Relaxed surfaces of AuAgInGaTe3Se (P1)

Miller indices refer to the conventional cell with roughly a = 6.4 Å, b = 7.5 Å, c = 6.4 Å, alpha = 115.8°, beta = 88.3°, gamma = 114.9°. A slab's termination, or an adsorbate's site, needn't be the most stable one. Unless it was free, the lattice is the bulk crystal's, which may come from another functional.

A (100) slab (3 Ag, 3 Au, 3 Ga, 3 In, 3 Se and 9 Te atoms), relaxed in r2SCAN with the first 10 atoms held:
24
Lattice="6.3877 0 0 3.0994 6.7935 0 0 0 30.1094" pbc="T T F"
Te 2.427 0.615 11.55
Au 4.367 5.422 12.88
Te 5.607 3.094 13.298
Ag 3.653 1.139 13.989
Te 8.618 5.87 14.47
Ga 7.293 3.706 15.249
Se 2.314 1.946 16.083
In 3.942 6.63 16.572
Te 5.714 4.523 17.23
Au 4.554 2.537 18.56
Te 5.9 5.955 7.258
Au 0.837 0.719 7.856
Te 5.222 2.046 8.835
Ag 3.984 4.71 8.771
Ga 7.043 6.578 9.511
Se 8.483 4.889 10.496
In 7.058 2.72 10.871
Te 5.805 0.19 18.976
Ag 6.94 5.096 19.682
Te 2.314 2.914 20.081
Ga 1.018 0.754 21.026
In 4.661 3.44 21.452
Se 5.597 5.819 21.809
Te 5.913 1.561 22.97

A (100) slab (3 Ag, 3 Au, 3 Ga, 3 In, 3 Se and 9 Te atoms), relaxed in r2SCAN with the first 12 atoms held:
24
Lattice="6.3877 0 0 3.0994 6.7935 0 0 0 30.9585" pbc="T T F"
Te 5.42 5.978 11.708
Ag 3.466 4.024 12.399
Te 5.331 1.962 12.88
Ga 7.105 6.591 13.658
Se 8.514 4.831 14.493
In 7.043 2.721 14.982
Te 2.427 0.615 15.639
Au 4.367 5.422 16.969
Te 5.607 3.094 17.387
Ag 3.653 1.139 18.079
Te 8.618 5.87 18.56
Ga 7.293 3.706 19.338
Te 5.274 4.766 7.365
Se 5.462 0.772 8.683
Ga 4.333 2.86 8.739
In 7.001 5.577 9.383
Te 2.172 3.264 10.09
Au 0.579 1.106 10.881
Se 2.279 1.919 20.181
In 0.558 0.029 20.815
Te 5.52 4.502 21.154
Au 5.56 2.279 22.48
Ag 7.314 5.76 22.594
Te 6.353 0.099 23.586

A (01-1) slab (3 Ag, 3 Au, 3 Ga, 3 In, 3 Se and 9 Te atoms), relaxed in r2SCAN with the first 11 atoms held:
24
Lattice="6.3732 0 0 2.9839 6.845 0 0 0 30.2481" pbc="T T F"
Te 5.27 4.14 11.447
Ag 7.243 2.204 11.749
Te 5.799 0.008 12.85
Ga 3.921 4.824 13.636
Te 2.286 2.788 14.118
In 3.866 0.571 14.833
Se 5.503 5.243 15.397
Au 7.508 2.768 16.56
Te 5.458 1.165 17.097
Ag 4.041 6.075 17.398
Te 2.598 3.879 18.5
Te 5.683 3.084 7.294
Te 8.395 5.82 8.399
Ga 6.73 1.213 8.656
In 3.672 3.658 9.14
Se 2.413 1.393 9.788
Au 7.359 5.708 10.886
Ga 4.153 1.903 19.276
Te 5.588 6.622 19.702
In 7.204 4.464 20.651
Se 5.72 2.284 21.074
Au 3.739 6.379 21.534
Ag 3.939 3.597 22.262
Te 8.354 5.199 23.084

A (10-1) slab (3 Ag, 3 Au, 3 Ga, 3 In, 3 Se and 9 Te atoms), relaxed in r2SCAN with the first 8 atoms held:
24
Lattice="7.5475 0 0 -2.0861 7.3478 0 0 0 25.9315" pbc="T T F"
Au 4.465 7.235 11.644
Ga 1.823 2.915 11.689
Te 1.64 0.275 11.831
Se 4.021 3.878 11.831
Te 0.4 3.77 13.769
In 5.279 2.833 13.875
Te 5.217 0.02 13.989
Ag 0.462 6.501 14.287
Te 4.553 4.003 6.775
Se 1.407 0.118 7.427
Ga 4.899 6.288 7.808
Au 2.366 3.623 8.071
Te 5.309 0.255 9.31
Ag 4.944 3.154 9.448
In 0.619 6.528 9.444
Te 0.329 3.71 9.663
Te 4.054 3.928 16.13
Ga 4.469 6.528 16.158
Se 1.213 0.204 16.287
Au 0.913 3.433 16.354
In 0.767 6.055 17.621
Ag 5.852 2.656 17.744
Te 3.175 7.33 18.293
Te 0.53 3.674 18.965

A (1-11) slab (3 Ag, 3 Au, 3 Ga, 3 In, 3 Se and 9 Te atoms), relaxed in r2SCAN with the first 8 atoms held:
24
Lattice="7.4671 0 0 2.269 7.2113 0 0 0 26.16" pbc="T T F"
Te 1.567 0.999 11.837
Te 6.266 4.754 11.777
Ga 3.748 5.557 12.015
Au 6.746 2.189 12.474
Ag 2.552 2.368 14.048
Se 2.731 4.974 14.114
In 7.668 5.644 14.051
Te 5.142 1.228 14.383
Te 6.323 4.473 6.876
Te 1.42 1.083 7.273
Ga 6.643 2.23 8.029
Au 4.322 5.715 8.061
Ag 7.223 5.668 9.201
In 2.835 2.026 9.498
Se 5.291 1.119 9.62
Te 2.482 4.802 9.822
Te 1.512 1.016 16.427
Te 6.408 4.609 16.375
Ga 6.51 1.944 16.548
Au 4.031 5.339 17.313
In 3.135 2.67 17.999
Ag 7.897 6.056 18.143
Se 5.359 1.418 18.589
Te 2.526 4.915 19.444
